Monoclinic K2CrOCl5 from first principles

This crystal was modelled from Li2MoOF5 (Cm; itself a constructed crystal) by replacing Mo by Cr, then replacing F by Cl, then replacing Li by K.

How was it computed?
The geometry is from HSE06 (our DFT code, 420 eV cutoff) under symmetry constraints. Values from r2SCAN (our DFT code) follow a separate relaxation.

Computing times, on virtual CPUs of a shared AMD EPYC server
Method | k-points | One run
HSE06 (our DFT code) | 3×3×3 | 1.8 min on 2 CPUs
r2SCAN (our DFT code) | 5×5×5 | 3.3 min on 1 CPU
SCAN (VASP) | 5×5×5 | not given
mTASK (VASP) | 5×5×5 | not given
revM11 (VASP) | 3×3×3 | not given
One run is the wall time to compute the 9-atom cell from scratch, at fixed geometry with those k-points, plus any analysis of its bands, orbitals and charges, which differs between methods. Semilocal runs correct the energies, forces and stresses of HSE06 (our DFT code) for a coarse k-mesh, and a single run's time leaves them out.

An atom moved by 1.2 Å as the cell relaxed, so its bonds may not be those that it was built with. The cell's proportions changed by 30% as it relaxed. A machine-learned potential finds that this structure, once disturbed, distorts and gains at least 34 meV per atom. The HSE06 k-mesh is coarse, which can put its gap about 0.05 eV off. Bulk K2CrOCl5 was computed with parallel spins. At its relaxed geometry under PBEsol, the lower of two antiparallel starts ends within 15 meV per magnetic atom, so the true order is left open. That test may not hold for HSE06, which finds much larger moments.

Where are the atoms?
data_K2CrOCl5
_symmetry_space_group_name_H-M 'Cm'
_symmetry_Int_Tables_number 8
_cell_length_a 7.587
_cell_length_b 12.883
_cell_length_c 5.996
_cell_angle_alpha 90
_cell_angle_beta 120.82
_cell_angle_gamma 90
loop_
_atom_site_label
_atom_site_fract_x
_atom_site_fract_y
_atom_site_fract_z
K1 0.4895 0.3379 0.6287
O1 0.6233 0 0.4634
Cl1 0.3321 0 0.8568
Cl2 0.2688 0.1266 0.3567
Cl3 0.2114 0.372 0.8937
Cr1 0.5003 0 0.603

What does the calculation predict?
Band gap (eV): HSE06 gives 2.37, r2SCAN gives 1.17
Formation energy (eV/atom): HSE06 gives −1.451, r2SCAN gives −1.650
Spin moment per atom (μB): HSE06 gives 0.11, r2SCAN gives 0.11
Volume per atom (Å³): HSE06 gives 27.96, r2SCAN gives 26.29

revM11 typically makes a semiconductor's gap 4.3 eV too wide. The hybrid revM11 in the program VASP disagrees on the band gap, giving 7.73 eV. PBEsol+DMFT in the program w2dynamics has no result, as its Monte Carlo chains stayed in different states.

What is known of its stability?
At 0 K, HSE06 finds it unstable, with imaginary vibration at the zone centre (down to 31i cm⁻¹).